Relaxed point defects in Ag2GeTe2Se (Cmc21)

Each is one defect in a periodic cell, named by the atoms that it adds and removes. Nearby atoms may have rearranged, and its site needn't be the most stable one. Unless it was free, the lattice is the bulk crystal's, which may come from another functional.

Ag in place of one Se atom (Ag17Ge8Se7Te16, charge -1), relaxed in r2SCAN:
48
Lattice="0 -7.5362 7.061 0 -7.5362 -7.061 13.2563 0 0" pbc="T T T"
Se 6.631 -6.365 -4.583
Te 2.099 -6.04 -4.57
Te 11.166 -6.047 -4.452
Se 13.25 -10.066 -4.445
Te 8.749 -9.835 -4.37
Te 4.523 -9.855 -4.344
Ag 2.108 -8.598 -3.69
Ge 6.634 -8.608 -3.629
Ag 11.167 -8.631 -3.603
Ag 4.494 -5.065 -3.592
Ag 8.747 -4.999 -3.585
Ge 0.036 -4.947 -3.391
Se 6.63 -8.625 -1.073
Se 13.241 -12.376 -1.046
Te 2.085 -8.998 -0.943
Te 4.504 -12.654 -0.798
Te 8.77 -12.734 -0.772
Te 11.17 -8.918 -0.85
Ag 0.042 -5.342 -0.84
Te 4.501 -5.123 -0.818
Te 8.742 -5.11 -0.818
Te 1.991 -1.563 -0.787
Te 11.233 -1.533 -0.765
Ag 2.043 -13.928 -0.252
Ge 6.612 -13.914 -0.083
Ag 11.268 -13.93 -0.112
Ag 8.697 -10.043 -0.052
Ge 6.626 -6.373 -0.112
Ag 8.695 -2.408 -0.074
Ge 13.252 -10.169 0.023
Ag 4.562 -9.974 0.023
Ag 4.516 -2.443 -0.047
Ge 13.226 -3.013 0.11
Ag 2.382 -6.596 0.213
Ag 10.906 -6.479 0.262
Se 6.64 -6.377 2.427
Se 0.017 -10.246 2.507
Te 8.759 -9.842 2.713
Te 4.485 -9.873 2.778
Te 11.122 -6.088 2.93
Te 2.118 -6.044 2.855
Ge 6.622 -8.621 3.418
Ag 1.981 -8.754 3.529
Ag 11.283 -8.831 3.544
Ag 4.654 -4.959 3.513
Ge 13.24 -4.751 3.512
Ag 8.613 -4.914 3.552
Se 6.601 -8.61 5.988

Ag in place of one Se atom (Ag17Ge8Se7Te16, charge -3), loosely relaxed in r2SCAN:
48
Lattice="0 -7.5362 7.061 0 -7.5362 -7.061 13.2563 0 0" pbc="T T T"
Te 11.294 -6.131 -4.633
Se 13.241 -10.124 -4.467
Se 6.77 -6.41 -4.479
Te 2.098 -6.083 -4.512
Te 4.507 -9.946 -4.247
Te 8.789 -9.942 -4.145
Ag 2.082 -8.663 -3.673
Ag 4.566 -5.114 -3.706
Ag 9.091 -4.825 -3.656
Ge 6.632 -8.674 -3.556
Ag 11.225 -8.639 -3.573
Ge 0.051 -4.862 -3.426
Ag 11.387 -4.104 -1.851
Se 13.236 -12.34 -1.061
Se 6.623 -8.531 -1.104
Te 4.269 -5.053 -0.971
Te 2.173 -9.024 -0.921
Te 8.8 -4.953 -0.905
Te 1.926 -1.603 -0.883
Te 8.645 -12.718 -0.825
Te 11.201 -8.794 -0.814
Te 4.467 -12.785 -0.686
Se 6.569 -1.194 -0.672
Te 11.267 -1.494 -0.625
Ag 11.152 -13.801 -0.324
Ag 1.898 -14.025 -0.165
Ag 8.735 -9.981 -0.16
Ge 6.498 -6.167 -0.155
Ge 0.019 -10.105 -0.05
Ag 4.671 -10.047 -0.001
Ge 0.011 -3.244 0.039
Ge 6.597 -14.012 0.07
Ag 4.349 -2.495 0.066
Ag 10.977 -6.24 0.186
Ag 8.751 -2.374 0.176
Ag 2.425 -6.639 0.294
Se 0.049 -10.194 2.383
Se 6.589 -6.505 2.356
Te 8.741 -9.75 2.613
Te 4.593 -9.923 2.755
Te 11.168 -6.193 2.91
Te 2.191 -6.004 2.907
Ag 2.13 -8.775 3.416
Ag 8.559 -5.126 3.444
Ge 13.252 -4.788 3.496
Ag 11.241 -9.008 3.656
Ge 6.637 -8.546 3.662
Ag 4.857 -5.039 3.66

Ag in place of one Te atom (Ag17Ge8Se8Te15, charge +1), loosely relaxed in r2SCAN:
48
Lattice="0 -7.5362 7.061 0 -7.5362 -7.061 13.2563 0 0" pbc="T T T"
Se 6.76 -6.411 -4.623
Se 13.191 -10.146 -4.534
Te 4.547 -9.814 -4.471
Te 8.765 -9.925 -4.315
Te 11.276 -6.044 -4.223
Ge 6.672 -8.639 -3.637
Ag 8.769 -4.914 -3.565
Ag 11.154 -8.69 -3.539
Ge 0.332 -5.092 -3.532
Ag 2.12 -9.182 -3.411
Ag 5.026 -4.873 -3.403
Ag 2.409 -6.342 -2.616
Se 6.636 -8.673 -1.091
Se 13.201 -12.381 -1.031
Se 12.899 -4.821 -1.001
Ag 2.043 -13.97 -0.793
Te 8.727 -12.729 -0.837
Te 11.128 -8.948 -0.779
Te 4.341 -5.244 -0.783
Te 8.646 -5.159 -0.824
Te 2.104 -1.592 -0.772
Te 4.448 -12.645 -0.722
Te 2.121 -8.824 -0.725
Te 11.093 -1.311 -0.747
Ag 4.679 -2.53 -0.152
Ge 6.594 -13.915 -0.108
Ag 8.677 -10.094 -0.058
Ge 6.556 -6.456 -0.121
Ge 13.243 -10.157 -0.007
Ag 4.606 -9.969 0.022
Ge 13.147 -2.638 -0.02
Ag 8.664 -2.492 -0.009
Ag 11.18 -13.76 0.115
Ag 1.584 -6.156 0.122
Ag 10.993 -6.361 0.151
Se 6.554 -6.406 2.421
Se 0.158 -10.297 2.488
Te 8.793 -9.809 2.683
Te 4.466 -9.87 2.765
Te 2.115 -6.02 2.795
Te 11.125 -6.246 2.884
Ge 6.632 -8.642 3.406
Ag 8.642 -5.063 3.465
Ge 13.18 -4.858 3.487
Ag 11.37 -8.987 3.564
Ag 1.999 -8.672 3.551
Ag 4.63 -4.876 3.573
Se 6.644 -8.607 5.95

Ag in place of one Te atom (Ag17Ge8Se8Te15, charge -1), loosely relaxed in r2SCAN:
48
Lattice="0 -7.5362 7.061 0 -7.5362 -7.061 13.2563 0 0" pbc="T T T"
Se 6.73 -6.425 -4.607
Te 4.59 -9.84 -4.481
Te 8.748 -9.933 -4.323
Te 11.408 -5.789 -4.332
Ag 1.981 -9.104 -3.879
Ag 10.982 -8.395 -3.758
Ag 8.81 -4.982 -3.653
Ge 6.673 -8.641 -3.588
Ag 4.957 -4.856 -3.458
Ge 0.431 -4.918 -3.287
Ag 2.394 -6.47 -2.7
Se 13.235 -12.411 -1.298
Te 2.083 -8.85 -1.121
Ag 2.039 -14.004 -0.954
Te 11.216 -8.98 -1.049
Se 6.617 -8.635 -1.037
Te 8.658 -5.164 -0.894
Te 8.732 -12.62 -0.773
Te 4.323 -5.212 -0.812
Se 12.901 -4.9 -0.808
Te 11.034 -1.305 -0.662
Te 4.414 -12.607 -0.633
Ag 4.898 -2.582 -0.171
Ge 6.608 -13.873 -0.135
Ag 8.835 -9.899 -0.1
Ge 6.541 -6.384 -0.143
Te 2.119 -1.518 -0.133
Ag 11.306 -13.68 0.002
Ag 4.411 -9.838 -0.043
Ag 8.617 -2.553 -0.016
Ge 0.028 -10.244 0.076
Ag 10.891 -6.543 0.077
Ag 1.553 -6.439 0.138
Ge 13.063 -2.688 0.061
Se 6.53 -6.373 2.403
Se 12.945 -2.768 2.527
Te 4.431 -9.808 2.747
Te 8.824 -9.834 2.664
Te 11.012 -6.415 2.791
Te 2.133 -6.167 2.777
Se 0.387 -10.192 3.081
Ge 6.656 -8.644 3.322
Ge 13.117 -5.062 3.373
Ag 8.675 -5.084 3.519
Ag 11.402 -9.042 3.677
Ag 4.554 -4.854 3.651
Ag 2.196 -8.64 4.137
Se 6.697 -8.547 5.876

Ge in place of one Se atom (Ag16Ge9Se7Te16, charge -2), relaxed in r2SCAN:
48
Lattice="0 -7.5362 7.061 0 -7.5362 -7.061 13.2563 0 0" pbc="T T T"
Se 13.253 -10.143 -4.593
Se 6.618 -6.388 -4.52
Te 11.184 -6.072 -4.375
Te 2.055 -6.048 -4.409
Te 4.5 -9.838 -4.314
Te 8.742 -9.818 -4.341
Ag 2.026 -8.671 -3.576
Ag 11.235 -8.709 -3.546
Ge 6.619 -8.618 -3.533
Ag 4.509 -5.055 -3.498
Ag 8.728 -5.028 -3.525
Ge 13.243 -4.829 -3.378
Se 13.242 -12.399 -1.085
Se 6.628 -8.655 -0.994
Se 6.64 -1.13 -1.05
Te 8.737 -12.753 -0.865
Ge 13.245 -5.121 -0.891
Te 4.533 -12.732 -0.808
Te 2.137 -9.018 -0.821
Te 11.119 -8.985 -0.787
Te 8.877 -5.224 -0.781
Te 2.1 -1.403 -0.775
Te 4.383 -5.174 -0.742
Te 11.19 -1.404 -0.745
Ge 6.637 -13.978 -0.053
Ag 2.026 -13.814 -0.082
Ge 6.621 -6.333 -0.128
Ge 0.023 -2.821 -0.113
Ag 8.729 -2.548 -0.05
Ag 11.217 -13.811 -0.048
Ge 13.25 -10.193 -0.035
Ag 4.594 -10.077 0.022
Ag 8.664 -10.125 -0.014
Ag 1.997 -6.372 -0.033
Ag 11.261 -6.339 0.025
Ag 4.576 -2.495 -0.022
Se 6.617 -6.43 2.421
Se 0.007 -10.185 2.474
Te 8.761 -9.892 2.724
Te 2.133 -6.069 2.744
Te 4.488 -9.907 2.769
Te 11.134 -6.124 2.793
Ge 6.624 -8.655 3.432
Ag 8.648 -4.951 3.429
Ge 13.252 -4.823 3.437
Ag 2.014 -8.742 3.532
Ag 4.637 -4.963 3.502
Ag 11.24 -8.816 3.566

Ge in place of one Se atom (Ag16Ge9Se7Te16, charge -1, atomic moments summing to 0.6 μB), relaxed in r2SCAN:
48
Lattice="0 -7.5362 7.061 0 -7.5362 -7.061 13.2563 0 0" pbc="T T T"
Se 13.253 -10.128 -4.575
Se 6.618 -6.384 -4.571
Te 2.072 -6.039 -4.397
Te 4.493 -9.852 -4.317
Te 8.757 -9.826 -4.345
Te 11.182 -6.051 -4.328
Ag 2.033 -8.665 -3.581
Ge 6.621 -8.631 -3.603
Ag 8.711 -5.018 -3.559
Ag 11.234 -8.697 -3.547
Ag 4.526 -5.044 -3.533
Ge 0.011 -4.81 -3.392
Se 13.245 -12.41 -1.069
Se 6.627 -8.655 -1.053
Se 6.638 -1.139 -1.063
Ge 0 -5.13 -0.888
Te 8.751 -12.754 -0.822
Te 4.51 -12.735 -0.801
Te 2.144 -9.044 -0.835
Te 11.117 -9.009 -0.801
Te 4.474 -5.171 -0.772
Te 8.781 -5.206 -0.803
Te 2.087 -1.442 -0.801
Te 11.182 -1.419 -0.746
Ge 6.628 -13.971 -0.075
Ag 2.023 -13.852 -0.075
Ge 6.622 -6.402 -0.093
Ge 0.004 -2.813 -0.081
Ag 11.227 -13.826 -0.003
Ge 13.253 -10.197 -0.029
Ag 4.623 -10.085 0.027
Ag 8.647 -10.109 -0.007
Ag 2.054 -6.408 -0.027
Ag 11.213 -6.368 0.029
Ag 4.564 -2.483 -0.016
Ag 8.719 -2.528 -0.041
Se 0.001 -10.165 2.478
Se 6.63 -6.409 2.457
Te 8.758 -9.87 2.735
Te 2.122 -6.053 2.732
Te 4.487 -9.886 2.772
Te 11.134 -6.103 2.787
Ge 6.621 -8.654 3.441
Ag 2.013 -8.719 3.513
Ag 4.619 -4.977 3.511
Ag 8.66 -4.949 3.481
Ge 13.248 -4.808 3.459
Ag 11.238 -8.785 3.564

Ge in place of one Ag atom (Ag15Ge9Se8Te16, charge +1), relaxed in r2SCAN:
48
Lattice="0 -7.5362 7.061 0 -7.5362 -7.061 13.2563 0 0" pbc="T T T"
Se 13.186 -10.144 -4.605
Se 6.654 -6.444 -4.547
Te 4.521 -9.947 -4.258
Te 8.753 -9.898 -4.311
Te 2.191 -6.162 -4.335
Te 11.127 -6.079 -4.314
Ge 0.008 -4.85 -3.68
Ag 2.031 -8.858 -3.607
Ge 6.631 -8.682 -3.556
Ag 11.171 -8.734 -3.532
Ag 4.674 -4.97 -3.536
Ag 8.649 -4.951 -3.55
Se 12.965 -12.277 -1.123
Se 0.068 -4.869 -1.115
Se 6.747 -1.133 -1.054
Se 6.562 -8.7 -1.018
Te 2.108 -9.004 -0.854
Te 8.747 -12.689 -0.758
Te 11.086 -8.776 -0.777
Te 4.509 -5.185 -0.785
Te 8.738 -5.243 -0.818
Te 11.177 -1.44 -0.829
Te 4.501 -12.824 -0.71
Te 2.286 -1.564 -0.722
Ge 2.003 -13.895 -0.087
Ge 13.166 -10.076 -0.114
Ag 2.072 -6.358 -0.083
Ge 6.613 -6.446 -0.061
Ge 0.025 -2.66 -0.065
Ge 6.696 -14.017 -0.012
Ag 11.153 -13.903 0.021
Ag 4.517 -10.109 0.049
Ag 8.68 -10.003 -0.034
Ag 11.285 -6.136 0.02
Ag 8.735 -2.602 0.003
Ag 4.864 -2.585 0.093
Se 0.076 -10.145 2.444
Se 6.589 -6.404 2.493
Te 8.774 -9.849 2.716
Te 2.046 -6.043 2.684
Te 4.483 -9.851 2.795
Te 11.067 -6.12 2.75
Ge 6.645 -8.641 3.444
Ge 13.159 -4.839 3.441
Ag 11.279 -8.798 3.483
Ag 2.056 -8.625 3.612
Ag 4.51 -5.082 3.586
Ag 8.614 -5.009 3.555

One Se vacancy (Ag16Ge8Se7Te16, charge -2), relaxed in r2SCAN+rVV10:
47
Lattice="0 -7.4781 7.0229 0 -7.4781 -7.0229 13.1631 0 0" pbc="T T T"
Se 13.145 -10.023 -4.586
Se 6.576 -6.294 -4.534
Te 2.002 -5.794 -4.399
Te 4.434 -9.706 -4.326
Te 8.735 -9.679 -4.335
Te 11.191 -5.781 -4.294
Ag 1.936 -8.429 -3.738
Ag 11.236 -8.427 -3.691
Ge 6.577 -8.536 -3.586
Ag 8.681 -4.954 -3.578
Ag 4.473 -4.999 -3.532
Ge 0.053 -4.502 -3.106
Se 6.581 -1.138 -1.062
Se 13.132 -12.343 -0.999
Te 2.091 -8.987 -1.004
Se 6.574 -8.633 -1.039
Te 11.088 -8.919 -0.949
Te 1.928 -1.731 -0.867
Te 4.37 -12.75 -0.76
Te 4.436 -5.103 -0.771
Te 8.663 -5.113 -0.817
Te 11.226 -1.721 -0.809
Te 8.802 -12.796 -0.675
Ge 13.157 -3.502 -0.151
Ge 6.563 -13.861 -0.072
Ag 8.671 -10.071 -0.11
Ge 6.553 -6.363 -0.079
Ag 4.457 -2.404 -0.065
Ag 8.695 -2.42 -0.064
Ag 1.825 -14.082 -0.011
Ge 0 -10.103 -0.01
Ag 4.52 -10.064 -0.029
Ag 11.386 -14.104 0.121
Ag 2.289 -6.593 0.195
Ag 10.813 -6.522 0.242
Se 0.01 -9.93 2.412
Se 6.63 -6.264 2.468
Te 4.452 -9.772 2.721
Te 8.693 -9.747 2.657
Te 2.125 -5.884 2.794
Te 11.032 -5.953 2.866
Ge 6.576 -8.527 3.397
Ag 11.135 -8.642 3.529
Ag 2.032 -8.549 3.481
Ge 13.148 -4.647 3.523
Ag 4.649 -4.841 3.553
Ag 8.589 -4.774 3.662

One Te vacancy (Ag16Ge8Se8Te15, charge -2), relaxed in r2SCAN+rVV10:
47
Lattice="0 -7.4781 7.0229 0 -7.4781 -7.0229 13.1631 0 0" pbc="T T T"
Te 4.589 -9.773 -4.587
Se 6.35 -6.371 -4.62
Te 8.732 -9.852 -4.265
Ge 0.328 -5.074 -4.253
Ag 11.128 -8.407 -3.96
Te 10.913 -5.714 -3.846
Ge 6.633 -8.585 -3.569
Ag 2.122 -9.454 -3.531
Ag 8.198 -4.884 -3.515
Ag 5.272 -4.402 -2.957
Se 0.097 -4.714 -1.256
Te 11.256 -9.058 -1.061
Se 6.754 -8.658 -1
Te 8.784 -12.682 -0.877
Te 2.113 -8.921 -0.861
Te 11.062 -1.388 -0.891
Te 4.565 -12.449 -0.776
Te 4.242 -5.633 -0.771
Te 8.668 -5.151 -0.807
Te 2.199 -1.468 -0.615
Ag 2.235 -13.742 -0.446
Ag 4.574 -2.935 -0.353
Ag 11.362 -6.372 -0.319
Ge 6.636 -13.83 -0.118
Ge 6.575 -6.415 -0.05
Ge 13.149 -2.691 -0.081
Ag 8.894 -10.008 -0.048
Ag 4.594 -9.783 0.026
Ag 8.643 -2.487 -0.012
Se 0.011 -12.556 0.087
Ge 0.079 -10.166 0.179
Ag 1.406 -6.423 0.153
Ag 10.747 -14.09 0.589
Te 11.102 -5.991 2.432
Se 13.05 -2.584 2.36
Se 6.442 -6.263 2.482
Se 0.106 -9.999 2.592
Te 8.693 -9.751 2.688
Te 4.395 -9.67 2.764
Te 1.878 -5.901 2.786
Ge 6.573 -8.497 3.397
Ag 11.175 -8.521 3.405
Ag 8.693 -5.157 3.359
Ag 4.28 -4.806 3.494
Ag 1.962 -8.443 3.729
Ge 12.913 -4.634 3.855
Se 6.517 -8.609 5.943

One Ag vacancy (Ag15Ge8Se8Te16, charge -1), relaxed in r2SCAN+rVV10:
47
Lattice="0 -7.4781 7.0229 0 -7.4781 -7.0229 13.1631 0 0" pbc="T T T"
Te 2.051 -5.923 -4.751
Se 0.112 -10.066 -4.552
Se 6.593 -6.364 -4.534
Te 4.475 -9.819 -4.256
Te 8.739 -9.769 -4.313
Te 11.044 -6.035 -4.274
Ge 6.6 -8.594 -3.558
Ag 2.103 -8.401 -3.598
Ag 4.43 -5.1 -3.563
Ge 0.048 -4.825 -3.632
Ag 11.25 -8.702 -3.524
Ag 8.584 -4.906 -3.504
Se 0.04 -4.872 -1.072
Se 0.219 -12.365 -1.01
Se 6.499 -8.648 -1.018
Se 6.592 -1.183 -1.03
Te 2.12 -8.882 -0.865
Te 8.742 -12.695 -0.81
Te 11.031 -8.911 -0.782
Te 8.699 -5.241 -0.776
Te 4.446 -5.12 -0.809
Te 11.08 -1.41 -0.741
Te 2.076 -1.197 -0.669
Te 4.334 -12.912 -0.632
Ge 6.601 -13.891 -0.072
Ag 4.48 -10.216 -0.063
Ge 0.011 -10.125 -0.097
Ge 6.534 -6.392 -0.05
Ge 0.075 -2.636 -0.089
Ag 11.314 -13.679 -0.002
Ag 8.551 -10.045 -0.026
Ag 2.037 -6.279 0.017
Ag 11.224 -6.271 0.017
Ag 8.633 -2.572 -0.035
Ag 4.461 -2.478 -0.006
Se 0.003 -10.038 2.453
Se 6.495 -6.339 2.494
Te 4.453 -9.866 2.717
Te 8.704 -9.747 2.706
Te 2.105 -6.054 2.745
Te 11.044 -6.004 2.75
Ge 6.543 -8.595 3.443
Ag 11.177 -8.655 3.537
Ag 8.536 -4.938 3.478
Ge 0.007 -4.788 3.516
Ag 2.046 -8.696 3.608
Ag 4.507 -4.935 3.701

One Ge vacancy (Ag16Ge7Se8Te16, charge -4), relaxed in r2SCAN+rVV10:
47
Lattice="0 -7.4781 7.0229 0 -7.4781 -7.0229 13.1631 0 0" pbc="T T T"
Ag 10.668 -6.767 -6.245
Se 6.571 -6.342 -4.75
Se 0.024 -9.976 -4.451
Te 4.504 -9.732 -4.491
Te 8.582 -9.885 -4.384
Te 1.772 -5.844 -4.4
Te 11.532 -5.802 -3.9
Ag 8.824 -5.146 -3.915
Ag 10.858 -8.429 -3.845
Ag 2.22 -8.389 -3.676
Ag 4.371 -5.392 -3.585
Ge 6.551 -8.469 -3.411
Te 8.719 -5.358 -1.093
Se 13.087 -12.238 -1.039
Te 11.039 -8.767 -0.984
Se 0.08 -4.778 -1.012
Te 4.441 -12.525 -0.888
Te 2.133 -8.789 -0.912
Te 2.054 -1.385 -0.877
Te 4.459 -5.294 -0.793
Te 11.09 -1.465 -0.786
Te 8.818 -12.651 -0.683
Se 6.543 -8.78 -0.604
Ge 6.557 -13.768 -0.165
Ag 4.519 -2.574 -0.24
Ag 2.013 -13.718 -0.054
Ge 13.143 -9.947 -0.104
Ag 8.661 -2.775 -0.12
Ge 6.625 -6.463 -0.015
Ag 11.269 -6.174 0.006
Ag 8.788 -9.968 0.098
Ag 1.911 -6.224 0.139
Ge 0.039 -2.725 0.066
Ag 4.363 -9.997 0.288
Se 13.082 -10.249 2.233
Se 6.625 -6.364 2.494
Te 11.09 -6.037 2.734
Te 8.796 -9.797 2.841
Te 2.135 -6.025 2.847
Te 4.345 -10.02 3.021
Ag 1.743 -8.735 3.338
Ge 6.531 -8.675 3.434
Ag 4.685 -4.82 3.405
Ag 11.421 -8.672 3.479
Ge 0.011 -4.731 3.523
Ag 8.681 -4.964 3.622
Se 6.643 -8.579 5.972

One interstitial Se atom (Ag16Ge8Se9Te16, charge -2), loosely relaxed in r2SCAN+rVV10:
49
Lattice="0 -7.4781 7.0229 0 -7.4781 -7.0229 13.1631 0 0" pbc="T T T"
Se 5.056 -8.176 -5.676
Te 8.546 -9.699 -4.489
Te 2.302 -6.045 -4.37
Te 11.107 -6.032 -4.257
Se 7.027 -5.887 -4.23
Ge 6.547 -8.209 -3.778
Ag 11.006 -8.717 -3.652
Ge 0.135 -4.915 -3.6
Ag 1.778 -8.604 -3.524
Ag 4.76 -4.759 -3.547
Te 4.303 -9.938 -3.37
Ag 8.982 -4.59 -3.131
Te 4.529 -12.64 -1.051
Se 6.712 -8.471 -1.094
Se 13.134 -4.899 -1.067
Se 0.095 -12.356 -1.002
Te 10.963 -9.003 -0.886
Te 8.66 -12.809 -0.846
Te 1.98 -8.834 -0.765
Te 4.534 -5.162 -0.81
Te 11.039 -1.316 -0.776
Te 2.227 -1.619 -0.619
Te 8.85 -5.027 -0.472
Ag 4.61 -9.989 -0.357
Ag 8.5 -10.183 -0.186
Ag 8.418 -2.269 -0.246
Ag 2.195 -13.822 -0.135
Ge 13.116 -2.643 -0.122
Ag 11.171 -13.592 0.028
Ge 13.092 -10.114 -0.024
Ag 11.232 -6.451 0.031
Ge 6.702 -6.346 -0.042
Ag 2.034 -6.194 -0.007
Ge 6.473 -14.012 0.054
Ag 4.348 -3.202 0.967
Te 4.482 -9.752 2.371
Se 6.644 -6.356 2.424
Se 13.087 -2.649 2.437
Se 0.071 -10.124 2.532
Te 8.86 -9.724 2.498
Te 1.975 -6.311 2.739
Te 11.021 -6.021 2.758
Ag 4.431 -5.144 3.129
Ge 6.659 -8.67 3.242
Ag 11.261 -8.655 3.513
Ge 13.16 -4.859 3.48
Ag 8.567 -4.802 3.5
Ag 2.178 -8.942 3.69
Se 6.377 -8.702 5.563

One interstitial Se atom (Ag16Ge8Se9Te16, charge -1, atomic moments summing to 0.7 μB), loosely relaxed in r2SCAN+rVV10:
49
Lattice="0 -7.4781 7.0229 0 -7.4781 -7.0229 13.1631 0 0" pbc="T T T"
Se 5.039 -8.204 -5.69
Te 8.58 -9.716 -4.477
Te 2.316 -6.041 -4.373
Se 7.046 -5.921 -4.329
Te 11.125 -6.05 -4.24
Ge 6.568 -8.243 -3.793
Ag 11.031 -8.732 -3.608
Ge 0.146 -4.916 -3.597
Ag 4.795 -4.784 -3.576
Ag 1.775 -8.597 -3.525
Te 4.321 -9.935 -3.35
Ag 8.971 -4.593 -3.199
Se 6.695 -8.465 -1.099
Se 13.125 -4.902 -1.059
Te 4.497 -12.669 -0.988
Se 0.073 -12.377 -0.997
Te 8.66 -12.766 -0.824
Te 10.997 -8.991 -0.849
Te 1.967 -8.809 -0.76
Te 4.516 -5.166 -0.842
Te 11.029 -1.34 -0.794
Te 2.229 -1.649 -0.632
Te 8.826 -5.019 -0.54
Ag 4.552 -9.975 -0.394
Ag 8.514 -10.123 -0.186
Ag 8.401 -2.269 -0.222
Ag 2.128 -13.866 -0.119
Ge 6.685 -6.328 -0.064
Ge 13.107 -2.651 -0.119
Ge 6.505 -13.995 0.04
Ag 11.159 -13.637 0.049
Ge 13.111 -10.15 -0.001
Ag 11.2 -6.416 0.038
Ag 2.024 -6.166 0.022
Ag 4.285 -3.224 0.971
Te 4.546 -9.759 2.372
Se 6.634 -6.319 2.406
Se 13.09 -2.648 2.427
Se 0.096 -10.125 2.533
Te 8.876 -9.691 2.502
Te 1.98 -6.307 2.762
Te 11.008 -6.02 2.77
Ge 6.691 -8.613 3.242
Ag 4.429 -5.134 3.182
Ag 11.289 -8.653 3.506
Ge 13.152 -4.857 3.475
Ag 8.559 -4.816 3.512
Ag 2.228 -8.955 3.669
Se 6.359 -8.653 5.59

One interstitial Ag atom (Ag17Ge8Se8Te16, charge +1), loosely relaxed in r2SCAN+rVV10:
49
Lattice="0 -7.4781 7.0229 0 -7.4781 -7.0229 13.1631 0 0" pbc="T T T"
Se 6.579 -6.253 -4.57
Te 8.769 -9.594 -4.268
Te 2.128 -5.974 -4.344
Te 11.048 -6.038 -4.296
Te 4.391 -9.64 -4.209
Ge 13.159 -4.791 -3.586
Ag 1.788 -8.528 -3.457
Ge 6.575 -8.446 -3.542
Ag 4.567 -4.932 -3.462
Ag 8.624 -4.903 -3.527
Ag 11.396 -8.607 -3.413
Se 0.011 -4.88 -1.06
Se 13.155 -12.34 -1.038
Se 6.584 -8.64 -1.035
Se 6.585 -1.152 -1.021
Te 8.705 -12.682 -0.872
Te 4.45 -12.649 -0.835
Te 2.134 -8.932 -0.789
Te 8.712 -5.209 -0.803
Te 2.101 -1.425 -0.807
Te 11.055 -1.403 -0.78
Te 11.022 -8.899 -0.738
Te 4.452 -5.164 -0.736
Ge 6.572 -13.842 -0.097
Ge 13.156 -10.115 -0.054
Ge 6.578 -6.426 -0.062
Ge 13.155 -2.661 -0.081
Ag 2.008 -13.741 -0.043
Ag 11.152 -13.718 -0.002
Ag 8.583 -10.087 -0.018
Ag 4.594 -10.046 0.014
Ag 1.978 -6.311 0.014
Ag 11.205 -6.262 0.031
Ag 8.665 -2.562 -0.002
Ag 4.509 -2.492 0.035
Ag 6.578 -3.676 1.502
Se 6.606 -6.397 2.448
Se 0.017 -2.637 2.441
Se 0.005 -10.041 2.476
Te 4.435 -9.797 2.734
Te 8.72 -9.76 2.697
Te 2.153 -6 2.725
Te 11.018 -6.025 2.753
Ag 4.652 -4.86 3.448
Ag 8.563 -4.803 3.419
Ge 6.572 -8.652 3.486
Ag 11.163 -8.66 3.516
Ag 2.017 -8.628 3.497
Ge -0.001 -4.845 3.454

One interstitial Ge atom (Ag16Ge9Se8Te16, charge +2), loosely relaxed in r2SCAN+rVV10:
49
Lattice="0 -7.4781 7.0229 0 -7.4781 -7.0229 13.1631 0 0" pbc="T T T"
Se 6.59 -6.247 -4.553
Te 8.739 -9.672 -4.263
Te 11.043 -6.066 -4.312
Te 2.176 -5.964 -4.316
Te 4.417 -9.706 -4.237
Ge 0.005 -4.83 -3.598
Ag 1.777 -8.524 -3.486
Ge 6.573 -8.421 -3.511
Ag 8.642 -4.914 -3.495
Ag 11.399 -8.624 -3.435
Ag 4.61 -4.892 -3.43
Se 0.012 -4.867 -1.072
Se 0.005 -12.348 -1.049
Se 6.601 -8.609 -1.019
Se 6.574 -1.138 -1.033
Te 8.723 -12.666 -0.802
Te 4.436 -12.621 -0.774
Te 2.147 -8.93 -0.823
Te 11.026 -8.909 -0.765
Te 8.751 -5.168 -0.774
Te 2.089 -1.399 -0.844
Te 11.054 -1.394 -0.826
Te 4.423 -5.174 -0.726
Ge 6.569 -13.82 -0.085
Ge 0.004 -10.13 -0.078
Ge 13.152 -2.646 -0.094
Ag 1.998 -13.745 -0.004
Ag 11.185 -13.732 -0.014
Ag 8.595 -10.053 0.011
Ag 4.601 -10 0.027
Ge 6.596 -6.38 -0.043
Ag 1.937 -6.328 0.009
Ag 11.231 -6.283 0.009
Ag 4.481 -2.487 -0.01
Ag 8.66 -2.502 -0.006
Ge 6.562 -3.664 1.42
Se 0.022 -2.639 2.424
Se 13.144 -10.082 2.452
Se 6.589 -6.368 2.481
Te 4.422 -9.776 2.744
Te 8.724 -9.774 2.717
Te 2.139 -6.022 2.714
Te 11.015 -6.011 2.726
Ge 13.162 -4.846 3.446
Ag 1.964 -8.655 3.455
Ge 6.576 -8.663 3.48
Ag 11.171 -8.64 3.465
Ag 4.605 -4.916 3.528
Ag 8.562 -4.88 3.511
